Relaxed structures from a DFT study of Os on Ni's site at the 1/2⟨110⟩ edge dislocation in Ni (Fm-3m)

They can include metastable forms and reference structures, such as a clean host or a free molecule. Learned potentials proposed many of the starting structures, and made any amorphous part.

The defect in the dipole's cell (Ni743Os, net moment 477.1 μB), relaxed in RPBE with the first 506 atoms held:
744
Lattice="39.1815 0 0 0.065 24.6281 2.177 0 0 8.7077" pbc="T T T"
Ni 5.108 1.244 0.644
Ni 7.734 1.296 0.631
Ni 10.379 1.299 0.629
Ni 13.014 1.258 0.639
Ni 28.683 6.847 0.636
Ni 23.668 6.92 0.636
Ni 26.174 6.865 0.636
Ni 31.193 6.863 0.636
Ni 33.701 6.915 0.635
Ni 21.172 7.009 0.636
Ni 36.202 7.001 0.634
Ni 18.698 7.128 0.649
Ni 38.684 7.111 0.64
Ni 18.248 1.038 0.679
Ni 39.068 1.021 0.682
Ni 2.495 1.144 0.663
Ni 15.633 1.165 0.658
Ni 1.95 7.242 0.672
Ni 16.267 7.271 0.694
Ni 4.35 7.377 0.751
Ni 13.881 7.39 0.792
Ni 6.726 7.414 0.866
Ni 9.112 7.386 0.933
Ni 11.504 7.396 0.901
Ni 17.029 3.124 1.344
Ni 3.725 3.226 1.322
Ni 14.4 3.247 1.309
Ni 6.372 3.305 1.284
Ni 9.052 3.316 1.261
Ni 11.738 3.307 1.273
Ni 22.227 2.881 1.39
Ni 35.106 2.874 1.392
Ni 19.637 2.994 1.37
Ni 37.691 2.981 1.375
Ni 1.107 3.103 1.352
Ni 24.971 8.947 1.364
Ni 27.45 8.913 1.356
Ni 29.931 8.911 1.356
Ni 32.411 8.943 1.363
Ni 22.498 9.021 1.375
Ni 34.887 9.013 1.372
Ni 20.04 9.131 1.393
Ni 37.35 9.117 1.386
Ni 0.614 9.246 1.412
Ni 17.6 9.268 1.424
Ni 3.046 9.382 1.454
Ni 15.171 9.404 1.471
Ni 5.475 9.473 1.51
Ni 12.743 9.474 1.529
Ni 0.458 15.472 1.48
Ni 17.768 15.489 1.479
Ni 2.919 15.581 1.495
Ni 15.308 15.595 1.495
Ni 5.393 15.655 1.505
Ni 7.874 15.692 1.512
Ni 10.355 15.694 1.513
Ni 12.835 15.663 1.506
Ni 7.901 9.487 1.557
Ni 10.321 9.48 1.565
Ni 7.706 5.32 1.839
Ni 10.4 5.315 1.826
Ni 4.979 5.29 1.928
Ni 13.115 5.297 1.888
Ni 18.449 5.08 2.047
Ni 2.304 5.186 2.016
Ni 15.824 5.208 1.991
Ni 26.131 4.813 2.101
Ni 28.675 4.793 2.104
Ni 31.219 4.811 2.102
Ni 23.583 4.872 2.093
Ni 33.765 4.868 2.095
Ni 21.026 4.964 2.076
Ni 36.318 4.956 2.081
Ni 38.884 5.065 2.058
Ni 21.322 11.14 2.126
Ni 36.073 11.129 2.122
Ni 38.519 11.255 2.146
Ni 6.521 23.87 2.143
Ni 9.123 23.899 2.14
Ni 11.729 23.88 2.143
Ni 18.88 11.273 2.152
Ni 1.777 11.389 2.175
Ni 16.441 11.41 2.183
Ni 4.22 11.498 2.208
Ni 13.998 11.509 2.219
Ni 6.668 11.551 2.242
Ni 1.602 17.592 2.234
Ni 16.632 17.608 2.233
Ni 4.101 17.68 2.233
Ni 6.608 17.737 2.232
Ni 11.627 17.743 2.233
Ni 14.134 17.693 2.233
Ni 9.118 17.758 2.233
Ni 19.539 23.582 2.188
Ni 37.903 23.568 2.189
Ni 1.325 23.69 2.171
Ni 16.931 23.709 2.169
Ni 3.924 23.797 2.155
Ni 14.329 23.814 2.152
Ni 9.111 11.559 2.261
Ni 11.552 11.55 2.251
Ni 1.19 1.083 2.85
Ni 16.941 1.103 2.846
Ni 3.801 1.199 2.83
Ni 14.324 1.217 2.825
Ni 6.419 1.277 2.813
Ni 9.055 1.302 2.806
Ni 11.7 1.285 2.81
Ni 29.938 6.85 2.813
Ni 24.92 6.888 2.813
Ni 27.428 6.852 2.813
Ni 32.447 6.885 2.813
Ni 22.418 6.961 2.812
Ni 34.953 6.954 2.812
Ni 19.931 7.065 2.817
Ni 37.446 7.053 2.812
Ni 0.732 7.174 2.829
Ni 17.476 7.196 2.843
Ni 19.554 0.973 2.865
Ni 37.765 0.959 2.868
Ni 3.156 7.313 2.882
Ni 15.07 7.342 2.914
Ni 20.15 13.279 2.883
Ni 37.253 13.266 2.881
Ni 0.512 13.399 2.909
Ni 17.709 13.417 2.911
Ni 2.961 13.516 2.931
Ni 15.26 13.531 2.935
Ni 5.305 19.762 2.947
Ni 7.85 19.805 2.942
Ni 10.393 19.809 2.942
Ni 12.938 19.773 2.947
Ni 5.539 7.412 2.986
Ni 12.693 7.405 3.028
Ni 5.42 13.593 2.951
Ni 7.882 13.627 2.967
Ni 10.342 13.628 2.97
Ni 12.802 13.6 2.956
Ni 0.195 19.583 2.977
Ni 18.051 19.599 2.978
Ni 2.755 19.685 2.958
Ni 15.489 19.701 2.958
Ni 7.917 7.398 3.088
Ni 10.31 7.385 3.107
Ni 7.709 3.316 3.446
Ni 10.396 3.313 3.439
Ni 38.988 3.041 3.541
Ni 18.335 3.058 3.535
Ni 2.413 3.166 3.515
Ni 15.718 3.189 3.505
Ni 5.044 3.275 3.48
Ni 13.074 3.287 3.467
Ni 26.21 8.926 3.536
Ni 28.69 8.908 3.532
Ni 31.171 8.923 3.536
Ni 23.733 8.979 3.546
Ni 33.65 8.973 3.544
Ni 20.934 2.935 3.558
Ni 36.397 2.925 3.561
Ni 21.267 9.072 3.56
Ni 36.121 9.061 3.555
Ni 18.818 9.197 3.583
Ni 38.576 9.179 3.574
Ni 1.832 9.315 3.608
Ni 16.385 9.34 3.623
Ni 18.992 15.424 3.644
Ni 38.416 15.409 3.645
Ni 3.975 21.765 3.647
Ni 6.55 21.832 3.638
Ni 11.697 21.841 3.638
Ni 14.274 21.78 3.647
Ni 9.123 21.859 3.636
Ni 4.26 9.437 3.658
Ni 13.957 9.45 3.677
Ni 6.689 9.487 3.714
Ni 9.111 9.482 3.743
Ni 11.531 9.481 3.729
Ni 1.686 15.53 3.666
Ni 16.54 15.546 3.665
Ni 4.155 15.623 3.677
Ni 14.072 15.634 3.678
Ni 6.633 15.678 3.686
Ni 9.115 15.697 3.69
Ni 11.595 15.683 3.687
Ni 1.394 21.666 3.663
Ni 16.857 21.684 3.663
Ni 9.055 5.318 4.001
Ni 11.751 5.312 4.023
Ni 6.346 5.315 4.052
Ni 14.48 5.262 4.12
Ni 19.742 5.019 4.241
Ni 37.598 5.008 4.248
Ni 0.997 5.125 4.218
Ni 17.145 5.144 4.201
Ni 3.63 5.245 4.156
Ni 24.858 4.838 4.275
Ni 27.404 4.798 4.28
Ni 29.947 4.797 4.28
Ni 32.491 4.835 4.277
Ni 22.306 4.915 4.263
Ni 35.04 4.909 4.266
Ni 22.548 11.086 4.291
Ni 34.847 11.077 4.288
Ni 20.1 11.204 4.315
Ni 37.297 11.19 4.31
Ni 0.557 11.322 4.337
Ni 17.661 11.343 4.344
Ni 2.625 23.747 4.339
Ni 5.222 23.839 4.325
Ni 15.63 23.765 4.337
Ni 7.821 23.89 4.318
Ni 10.426 23.895 4.318
Ni 13.029 23.852 4.323
Ni 2.998 11.449 4.368
Ni 5.444 11.532 4.402
Ni 12.774 11.536 4.413
Ni 15.22 11.467 4.377
Ni 7.89 11.559 4.431
Ni 10.331 11.557 4.436
Ni 0.359 17.538 4.409
Ni 2.849 17.64 4.411
Ni 17.874 17.554 4.407
Ni 5.354 17.713 4.409
Ni 12.881 17.723 4.41
Ni 15.385 17.654 4.41
Ni 7.863 17.752 4.409
Ni 10.373 17.755 4.41
Ni 18.234 23.647 4.355
Ni 39.206 23.63 4.357
Ni 18.248 1.038 5.032
Ni 39.068 1.021 5.036
Ni 2.495 1.144 5.017
Ni 5.109 1.244 4.998
Ni 15.633 1.165 5.012
Ni 7.734 1.296 4.985
Ni 10.379 1.299 4.983
Ni 13.014 1.258 4.993
Ni 28.683 6.847 4.99
Ni 23.668 6.92 4.989
Ni 26.174 6.865 4.99
Ni 31.193 6.863 4.99
Ni 33.701 6.915 4.989
Ni 21.172 7.009 4.99
Ni 36.202 7.001 4.988
Ni 18.698 7.128 5.003
Ni 38.684 7.111 4.994
Ni 1.95 7.242 5.026
Ni 16.267 7.271 5.048
Ni 4.35 7.376 5.105
Ni 13.881 7.39 5.146
Ni 18.93 13.349 5.075
Ni 38.473 13.333 5.073
Ni 1.735 13.461 5.097
Ni 16.486 13.479 5.1
Ni 4.189 13.56 5.118
Ni 6.651 13.615 5.137
Ni 9.112 13.63 5.148
Ni 11.572 13.618 5.142
Ni 14.032 13.571 5.123
Ni 1.477 19.636 5.143
Ni 4.031 19.727 5.128
Ni 14.212 19.741 5.128
Ni 16.768 19.653 5.144
Ni 6.578 19.788 5.12
Ni 9.122 19.812 5.119
Ni 11.665 19.796 5.121
Ni 6.726 7.414 5.22
Ni 9.112 7.386 5.287
Ni 11.504 7.395 5.255
Ni 6.372 3.305 5.638
Ni 9.051 3.316 5.615
Ni 11.738 3.307 5.626
Ni 22.227 2.881 5.744
Ni 35.106 2.874 5.746
Ni 19.637 2.994 5.724
Ni 37.691 2.981 5.728
Ni 1.107 3.103 5.706
Ni 17.029 3.124 5.698
Ni 3.725 3.226 5.675
Ni 14.4 3.247 5.663
Ni 24.971 8.947 5.717
Ni 27.45 8.913 5.71
Ni 29.931 8.911 5.71
Ni 32.411 8.943 5.716
Ni 22.498 9.021 5.729
Ni 34.887 9.013 5.726
Ni 20.04 9.131 5.746
Ni 37.35 9.117 5.739
Ni 0.614 9.246 5.765
Ni 17.6 9.268 5.778
Ni 3.046 9.382 5.808
Ni 15.171 9.404 5.825
Ni 0.458 15.472 5.834
Ni 17.768 15.489 5.833
Ni 2.919 15.581 5.849
Ni 15.308 15.595 5.849
Ni 0.1 21.609 5.85
Ni 18.153 21.625 5.85
Ni 2.686 21.719 5.832
Ni 15.564 21.736 5.831
Ni 5.263 21.803 5.819
Ni 12.985 21.815 5.818
Ni 7.837 21.851 5.813
Ni 10.41 21.855 5.814
Ni 5.475 9.473 5.864
Ni 7.901 9.487 5.911
Ni 10.321 9.48 5.919
Ni 12.743 9.474 5.883
Ni 5.393 15.655 5.858
Ni 7.874 15.692 5.866
Ni 10.355 15.694 5.867
Ni 12.835 15.663 5.86
Ni 7.706 5.32 6.193
Ni 10.4 5.315 6.18
Ni 13.115 5.297 6.241
Ni 15.824 5.208 6.345
Ni 4.98 5.29 6.282
Ni 23.583 4.872 6.447
Ni 33.765 4.868 6.449
Ni 21.026 4.964 6.43
Ni 36.318 4.956 6.435
Ni 18.449 5.08 6.401
Ni 38.884 5.065 6.412
Ni 2.304 5.186 6.37
Ni 26.131 4.813 6.455
Ni 28.675 4.793 6.458
Ni 31.219 4.811 6.456
Ni 21.322 11.14 6.479
Ni 36.073 11.129 6.476
Ni 18.88 11.273 6.506
Ni 38.519 11.255 6.5
Ni 1.777 11.389 6.529
Ni 16.441 11.41 6.537
Ni 19.539 23.582 6.542
Ni 37.903 23.568 6.542
Ni 1.325 23.69 6.525
Ni 16.931 23.709 6.523
Ni 3.924 23.797 6.508
Ni 14.329 23.814 6.506
Ni 6.521 23.87 6.497
Ni 9.123 23.899 6.494
Ni 11.729 23.88 6.496
Ni 4.22 11.498 6.562
Ni 13.998 11.509 6.572
Ni 6.668 11.551 6.596
Ni 9.111 11.559 6.614
Ni 11.552 11.55 6.605
Ni 1.602 17.592 6.588
Ni 16.632 17.608 6.587
Ni 4.101 17.68 6.587
Ni 6.608 17.737 6.586
Ni 11.627 17.743 6.587
Ni 14.134 17.693 6.587
Ni 9.118 17.758 6.587
Ni 19.554 0.973 7.219
Ni 37.765 0.959 7.222
Ni 1.19 1.083 7.204
Ni 16.941 1.103 7.2
Ni 3.801 1.199 7.184
Ni 14.324 1.217 7.179
Ni 6.419 1.277 7.167
Ni 9.056 1.302 7.16
Ni 11.699 1.285 7.164
Ni 29.938 6.85 7.167
Ni 24.92 6.888 7.167
Ni 27.428 6.852 7.167
Ni 32.447 6.885 7.167
Ni 22.418 6.961 7.166
Ni 34.953 6.954 7.166
Ni 19.931 7.065 7.171
Ni 37.446 7.053 7.167
Ni 0.732 7.174 7.183
Ni 17.476 7.196 7.197
Ni 3.156 7.313 7.236
Ni 20.15 13.279 7.237
Ni 37.253 13.266 7.235
Ni 15.07 7.342 7.268
Ni 5.539 7.412 7.34
Ni 0.512 13.399 7.263
Ni 17.709 13.417 7.265
Ni 2.961 13.516 7.285
Ni 15.26 13.531 7.289
Ni 5.42 13.593 7.305
Ni 7.882 13.627 7.321
Ni 10.342 13.628 7.324
Ni 12.802 13.6 7.31
Ni 0.195 19.583 7.331
Ni 18.051 19.599 7.332
Ni 2.755 19.685 7.312
Ni 15.489 19.701 7.312
Ni 5.305 19.762 7.3
Ni 7.85 19.805 7.296
Ni 10.393 19.809 7.296
Ni 12.938 19.773 7.301
Ni 7.917 7.398 7.442
Ni 12.694 7.405 7.382
Ni 10.31 7.385 7.461
Ni 5.044 3.275 7.834
Ni 7.709 3.316 7.8
Ni 10.396 3.314 7.793
Ni 13.074 3.287 7.821
Ni 20.934 2.935 7.912
Ni 36.397 2.925 7.915
Ni 38.988 3.041 7.895
Ni 18.335 3.058 7.889
Ni 2.413 3.167 7.869
Ni 15.718 3.19 7.859
Ni 26.21 8.926 7.89
Ni 28.69 8.908 7.886
Ni 31.171 8.923 7.89
Ni 23.733 8.979 7.9
Ni 33.65 8.973 7.898
Ni 21.267 9.072 7.914
Ni 36.121 9.061 7.909
Ni 18.818 9.197 7.937
Ni 38.576 9.179 7.928
Ni 1.832 9.315 7.962
Ni 16.385 9.34 7.977
Ni 4.26 9.437 8.012
Ni 13.957 9.45 8.031
Ni 18.992 15.424 7.998
Ni 38.416 15.409 7.999
Ni 1.686 15.53 8.02
Ni 16.54 15.546 8.019
Ni 4.155 15.623 8.031
Ni 14.072 15.634 8.032
Ni 6.633 15.678 8.04
Ni 9.115 15.697 8.045
Ni 11.595 15.683 8.042
Ni 1.394 21.666 8.017
Ni 16.857 21.684 8.016
Ni 3.975 21.765 8.001
Ni 6.55 21.832 7.992
Ni 11.697 21.841 7.992
Ni 14.274 21.78 8.001
Ni 9.123 21.859 7.99
Ni 6.689 9.487 8.068
Ni 9.111 9.482 8.098
Ni 11.531 9.481 8.083
Ni 6.346 5.315 8.406
Ni 9.054 5.318 8.355
Ni 11.751 5.312 8.377
Ni 3.63 5.245 8.51
Ni 14.48 5.262 8.474
Ni 24.858 4.838 8.629
Ni 27.404 4.798 8.634
Ni 29.947 4.797 8.635
Ni 32.491 4.835 8.631
Ni 22.306 4.915 8.617
Ni 35.04 4.909 8.62
Ni 19.742 5.019 8.595
Ni 37.598 5.008 8.602
Ni 0.997 5.125 8.572
Ni 17.145 5.144 8.556
Ni 22.548 11.086 8.645
Ni 34.847 11.077 8.642
Ni 20.1 11.204 8.669
Ni 37.297 11.19 8.664
Ni 0.557 11.322 8.691
Ni 17.661 11.343 8.698
Ni 2.998 11.449 8.722
Ni 15.22 11.467 8.731
Ni 18.234 23.647 8.709
Ni 39.206 23.63 8.711
Ni 2.625 23.747 8.694
Ni 5.222 23.839 8.679
Ni 15.63 23.765 8.691
Ni 7.821 23.89 8.672
Ni 10.426 23.895 8.672
Ni 13.029 23.852 8.677
Ni 5.444 11.532 8.757
Ni 12.774 11.536 8.767
Ni 7.89 11.559 8.785
Ni 10.331 11.557 8.79
Ni 0.359 17.538 8.763
Ni 2.85 17.64 8.765
Ni 17.874 17.554 8.761
Ni 5.354 17.713 8.763
Ni 12.881 17.723 8.764
Ni 15.385 17.654 8.764
Ni 7.863 17.752 8.763
Ni 10.373 17.755 8.764
Ni 18.93 13.349 9.429
Ni 38.473 13.333 9.427
Ni 1.735 13.461 9.452
Ni 16.486 13.479 9.454
Ni 4.189 13.56 9.472
Ni 6.651 13.615 9.491
Ni 9.112 13.63 9.502
Ni 11.572 13.618 9.496
Ni 14.032 13.571 9.477
Ni 1.477 19.636 9.497
Ni 4.031 19.727 9.482
Ni 14.212 19.741 9.482
Ni 16.768 19.653 9.498
Ni 6.578 19.788 9.475
Ni 9.121 19.812 9.473
Ni 11.665 19.796 9.475
Ni 0.1 21.609 10.204
Ni 18.153 21.625 10.204
Ni 2.686 21.719 10.186
Ni 15.564 21.736 10.185
Ni 5.263 21.803 10.173
Ni 12.985 21.815 10.173
Ni 7.837 21.851 10.168
Ni 10.41 21.855 10.168
Ni 26.059 0.733 0.724
Ni 28.665 0.71 0.726
Ni 31.269 0.73 0.725
Ni 23.458 0.803 0.715
Ni 33.867 0.797 0.715
Ni 20.857 0.911 0.698
Ni 36.464 0.9 0.7
Ni 25.066 15.131 1.347
Ni 24.806 2.798 1.402
Ni 27.382 2.754 1.407
Ni 29.956 2.753 1.408
Ni 32.53 2.795 1.403
Ni 32.338 15.123 1.351
Ni 22.639 15.215 1.405
Ni 34.766 15.207 1.408
Ni 37.196 15.342 1.452
Ni 20.21 15.354 1.45
Ni 28.703 17.203 1.91
Ni 26.309 17.19 1.977
Ni 31.096 17.18 1.987
Ni 23.774 11.041 2.103
Ni 26.234 10.988 2.084
Ni 28.695 10.971 2.075
Ni 31.156 10.984 2.083
Ni 33.618 11.034 2.101
Ni 23.936 17.222 2.093
Ni 33.469 17.215 2.103
Ni 35.863 17.345 2.189
Ni 21.546 17.354 2.184
Ni 19.108 17.493 2.223
Ni 38.305 17.478 2.225
Ni 27.402 23.313 2.236
Ni 30.052 23.312 2.236
Ni 24.771 23.357 2.228
Ni 32.679 23.352 2.227
Ni 35.294 23.447 2.208
Ni 22.152 23.456 2.209
Ni 27.478 13.043 2.789
Ni 29.92 13.04 2.79
Ni 25.033 13.07 2.814
Ni 32.366 13.064 2.815
Ni 34.812 13.142 2.85
Ni 27.359 0.716 2.903
Ni 29.969 0.715 2.903
Ni 24.753 0.769 2.9
Ni 32.574 0.764 2.901
Ni 35.166 0.845 2.885
Ni 22.158 0.853 2.884
Ni 22.588 13.15 2.85
Ni 20.636 19.477 3.013
Ni 36.796 19.465 3.009
Ni 34.158 19.346 3.076
Ni 23.285 19.354 3.086
Ni 26.041 19.291 3.191
Os 28.721 19.285 3.227
Ni 31.404 19.284 3.184
Ni 26.281 15.118 3.499
Ni 28.701 15.109 3.482
Ni 31.123 15.11 3.502
Ni 28.669 2.747 3.585
Ni 23.516 2.836 3.575
Ni 26.094 2.771 3.583
Ni 31.243 2.769 3.584
Ni 33.818 2.831 3.576
Ni 23.853 15.162 3.553
Ni 33.552 15.155 3.557
Ni 21.426 15.282 3.606
Ni 35.98 15.273 3.609
Ni 24.706 21.325 3.749
Ni 32.739 21.32 3.746
Ni 22.065 21.431 3.713
Ni 35.375 21.423 3.711
Ni 37.984 21.549 3.684
Ni 19.452 21.563 3.685
Ni 27.373 21.309 3.787
Ni 30.076 21.305 3.785
Ni 27.502 17.212 4.127
Ni 29.906 17.204 4.133
Ni 25.122 17.195 4.21
Ni 32.284 17.184 4.222
Ni 25.004 11.01 4.27
Ni 27.465 10.977 4.254
Ni 29.925 10.975 4.255
Ni 32.387 11.004 4.269
Ni 22.746 17.28 4.322
Ni 34.661 17.274 4.33
Ni 20.333 17.426 4.386
Ni 37.078 17.414 4.389
Ni 26.071 23.341 4.415
Ni 28.727 23.316 4.419
Ni 31.38 23.338 4.415
Ni 23.461 23.4 4.395
Ni 33.987 23.394 4.394
Ni 20.845 23.517 4.375
Ni 36.599 23.506 4.375
Ni 28.699 13.041 4.964
Ni 31.142 13.049 4.978
Ni 23.81 13.104 5.009
Ni 26.256 13.055 4.976
Ni 33.589 13.096 5.01
Ni 21.368 13.211 5.044
Ni 36.033 13.2 5.043
Ni 26.058 0.733 5.078
Ni 28.665 0.709 5.077
Ni 31.27 0.731 5.078
Ni 23.457 0.804 5.07
Ni 33.868 0.798 5.071
Ni 20.856 0.911 5.052
Ni 36.465 0.9 5.054
Ni 21.955 19.413 5.22
Ni 35.482 19.404 5.213
Ni 19.34 19.54 5.17
Ni 38.09 19.525 5.168
Ni 24.647 19.314 5.311
Ni 32.8 19.306 5.299
Ni 27.366 19.295 5.406
Ni 30.079 19.29 5.403
Ni 25.068 15.133 5.701
Ni 27.491 15.116 5.664
Ni 29.912 15.111 5.666
Ni 32.336 15.125 5.705
Ni 24.806 2.798 5.757
Ni 27.382 2.753 5.761
Ni 29.956 2.752 5.762
Ni 32.53 2.794 5.758
Ni 22.64 15.215 5.758
Ni 34.765 15.208 5.762
Ni 37.196 15.342 5.806
Ni 20.211 15.354 5.804
Ni 31.42 21.302 5.948
Ni 23.379 21.372 5.907
Ni 34.063 21.366 5.904
Ni 20.756 21.497 5.875
Ni 36.682 21.485 5.874
Ni 26.028 21.308 5.951
Ni 28.726 21.299 5.976
Ni 26.311 17.205 6.334
Ni 28.703 17.205 6.293
Ni 31.095 17.194 6.344
Ni 26.234 10.989 6.437
Ni 28.695 10.972 6.429
Ni 31.157 10.985 6.437
Ni 23.936 17.224 6.447
Ni 23.775 11.041 6.457
Ni 33.618 11.034 6.455
Ni 33.469 17.217 6.458
Ni 35.863 17.345 6.543
Ni 21.546 17.353 6.537
Ni 19.109 17.493 6.577
Ni 38.304 17.478 6.579
Ni 27.4 23.311 6.59
Ni 30.053 23.309 6.589
Ni 24.766 23.36 6.583
Ni 32.683 23.355 6.582
Ni 35.294 23.447 6.562
Ni 22.152 23.456 6.562
Ni 27.478 13.044 7.144
Ni 29.92 13.04 7.145
Ni 35.165 0.846 7.239
Ni 22.158 0.853 7.238
Ni 25.033 13.072 7.168
Ni 32.366 13.065 7.169
Ni 34.812 13.142 7.204
Ni 22.588 13.151 7.204
Ni 27.362 0.713 7.256
Ni 29.967 0.711 7.256
Ni 24.759 0.761 7.252
Ni 32.568 0.758 7.252
Ni 34.15 19.348 7.431
Ni 23.293 19.355 7.44
Ni 20.64 19.477 7.368
Ni 36.793 19.465 7.364
Ni 25.997 19.294 7.545
Ni 31.45 19.287 7.536
Ni 28.722 19.284 7.574
Ni 28.701 15.115 7.837
Ni 28.669 2.747 7.939
Ni 23.518 2.835 7.928
Ni 26.095 2.77 7.937
Ni 31.242 2.768 7.937
Ni 33.817 2.83 7.93
Ni 26.28 15.12 7.853
Ni 31.124 15.113 7.857
Ni 23.853 15.163 7.907
Ni 33.551 15.156 7.911
Ni 21.426 15.282 7.96
Ni 35.98 15.273 7.963
Ni 37.984 21.549 8.038
Ni 19.452 21.563 8.038
Ni 24.701 21.328 8.105
Ni 27.379 21.29 8.132
Ni 30.071 21.287 8.13
Ni 32.745 21.322 8.101
Ni 22.065 21.431 8.067
Ni 35.375 21.423 8.065
Ni 27.503 17.209 8.465
Ni 29.903 17.202 8.47
Ni 25.004 11.009 8.623
Ni 27.465 10.976 8.608
Ni 29.925 10.974 8.608
Ni 32.388 11.004 8.623
Ni 25.124 17.199 8.564
Ni 32.281 17.189 8.576
Ni 22.746 17.28 8.675
Ni 34.661 17.274 8.684
Ni 20.334 17.426 8.74
Ni 37.078 17.414 8.743
Ni 33.988 23.395 8.75
Ni 20.845 23.518 8.729
Ni 36.599 23.506 8.729
Ni 26.085 23.325 8.763
Ni 28.727 23.308 8.76
Ni 31.367 23.322 8.763
Ni 23.46 23.401 8.751
Ni 28.699 13.04 9.317
Ni 31.144 13.046 9.331
Ni 26.255 13.051 9.329
Ni 23.81 13.103 9.363
Ni 33.59 13.096 9.363
Ni 21.368 13.211 9.398
Ni 36.033 13.2 9.397
Ni 19.34 19.54 9.524
Ni 38.09 19.525 9.521
Ni 21.955 19.413 9.575
Ni 35.482 19.404 9.568
Ni 24.645 19.312 9.679
Ni 27.376 19.285 9.731
Ni 30.07 19.281 9.728
Ni 32.801 19.305 9.667
Ni 27.489 15.11 10.015
Ni 29.913 15.106 10.017
Ni 20.756 21.497 10.229
Ni 36.682 21.486 10.227
Ni 26.027 21.303 10.291
Ni 28.725 21.29 10.321
Ni 31.421 21.298 10.288
Ni 23.379 21.372 10.263
Ni 34.063 21.366 10.26
